Relaxed structures from a DFT study of a free-standing (011) film of 12 cation layers cut from polar orthorhombic (Pca21) ZrO2; polar axis c, with 1 × (F⁻ added on the positive face and O replaced by F on the negative face) per 38 Å² cell

They can include metastable forms, forms that only their symmetry keeps from distorting, and reference structures, such as a clean host or a free molecule. Many lattices were held, and may come from another functional. Learned potentials proposed many of the starting structures, and made any amorphous part.

A film (2 F, 47 O and 24 Zr atoms), relaxed in r2SCAN+rVV10:
73
Lattice="5.2732 0 0 0 7.1749 0 0 0 36.2" pbc="T T F"
F 5.243 6.75 6.997
O 4.064 1.73 8.715
Zr 0.136 0.142 8.814
O 1.351 1.814 8.789
O 3.589 4.438 9.23
O 0.904 5.286 9.198
Zr 0.037 3.403 9.281
Zr 2.792 1.665 10.338
O 3.995 6.973 10.371
Zr 2.49 5.379 10.558
O 1.351 0.134 10.694
O 4.498 2.699 11.04
O 1.663 3.381 10.972
O 3.908 5.144 12.232
Zr 5.095 7.081 12.281
O 1.28 5.459 12.511
O 3.279 0.943 12.577
Zr 0.187 3.618 12.587
O 0.691 1.55 13.137
O 4.033 3.357 14.085
Zr 2.83 5.26 14.099
Zr 2.487 1.719 14.25
O 1.431 3.649 14.344
O 4.621 6.399 14.334
O 1.973 6.906 14.923
O 3.876 1.544 15.865
Zr 5.11 3.421 15.953
Zr 0.168 7.128 16.047
O 1.232 1.826 16.143
O 3.342 4.627 16.146
O 0.69 5.116 16.683
Zr 2.799 1.617 17.717
O 4.052 6.927 17.656
Zr 2.479 5.328 17.835
O 1.414 0.022 17.938
O 4.577 2.815 17.948
O 1.947 3.319 18.46
O 3.868 5.123 19.447
Zr 5.115 6.994 19.508
Zr 0.169 3.53 19.646
O 3.339 1.017 19.735
O 1.23 5.397 19.735
O 0.698 1.517 20.253
O 4.056 3.326 21.25
Zr 2.8 5.19 21.298
Zr 2.48 1.73 21.426
O 1.417 3.592 21.525
O 4.573 6.395 21.527
O 1.95 6.895 22.043
O 3.867 1.535 23.043
Zr 5.111 3.387 23.131
Zr 0.166 7.106 23.209
O 1.227 1.792 23.317
O 3.323 4.57 23.32
O 0.688 5.104 23.816
O 4.042 6.878 24.804
Zr 2.797 1.628 24.883
Zr 2.447 5.255 24.995
O 1.409 7.158 25.122
O 4.563 2.818 25.161
O 1.912 3.29 25.644
O 3.824 5.115 26.628
Zr 5.107 6.935 26.619
O 3.377 0.998 26.863
O 1.196 5.348 26.919
Zr 0.069 3.475 27.005
O 0.699 1.46 27.388
Zr 2.697 5.127 28.399
Zr 2.421 1.651 28.469
O 3.897 3.253 28.472
F 4.656 6.239 28.615
O 1.43 3.541 28.732
O 2.264 6.959 29.203

A film (2 F, 47 O and 24 Zr atoms), relaxed in r2SCAN+rVV10:
73
Lattice="5.2732 0 0 0 7.1749 0 0 0 37.5" pbc="T T F"
F 5.22 6.766 7.02
O 4.048 1.748 8.735
Zr 0.12 0.16 8.836
O 1.335 1.832 8.809
O 0.888 5.304 9.219
Zr 0.021 3.422 9.302
O 3.573 4.456 9.251
Zr 2.776 1.683 10.358
O 3.98 6.991 10.392
Zr 2.474 5.396 10.579
O 1.336 0.151 10.714
O 1.648 3.399 10.993
O 4.483 2.717 11.061
O 3.893 5.162 12.252
Zr 5.079 7.1 12.3
O 1.265 5.478 12.532
O 3.264 0.961 12.597
Zr 0.172 3.637 12.608
O 0.676 1.568 13.157
O 4.018 3.375 14.106
Zr 2.815 5.277 14.12
Zr 2.471 1.736 14.271
O 1.416 3.667 14.364
O 4.605 6.418 14.354
O 1.958 6.924 14.944
O 3.86 1.562 15.886
Zr 5.094 3.44 15.974
Zr 0.152 7.146 16.067
O 1.216 1.844 16.165
O 3.326 4.645 16.168
O 0.674 5.135 16.705
Zr 2.784 1.636 17.738
O 4.036 6.944 17.678
Zr 2.463 5.346 17.859
O 1.398 0.041 17.961
O 4.561 2.834 17.968
O 1.929 3.334 18.481
O 3.849 5.139 19.47
Zr 5.101 7.009 19.527
Zr 0.152 3.548 19.668
O 3.33 1.039 19.759
O 1.214 5.412 19.755
O 0.682 1.533 20.279
O 4.039 3.35 21.277
Zr 2.784 5.2 21.331
Zr 2.47 1.755 21.447
O 1.401 3.61 21.543
O 4.569 6.385 21.547
O 1.945 6.92 22.041
O 3.872 1.545 23.059
Zr 5.093 3.424 23.157
Zr 0.181 7.113 23.2
O 1.218 1.818 23.345
O 3.298 4.578 23.373
O 0.715 5.111 23.859
O 4.027 6.831 24.759
Zr 2.794 1.648 24.887
Zr 2.45 5.242 25.11
O 1.409 7.153 25.104
O 4.533 2.895 25.172
O 1.91 3.302 25.711
Zr 5.108 6.939 26.513
O 3.366 0.974 26.778
O 3.821 5.253 26.9
Zr 0.048 3.488 27.035
O 1.105 5.372 27.018
O 0.654 1.396 27.377
Zr 2.412 1.603 28.422
O 3.843 3.122 28.377
Zr 2.671 4.946 28.71
O 1.325 3.439 28.752
O 2.497 6.962 29.127
F 3.386 4.766 30.48
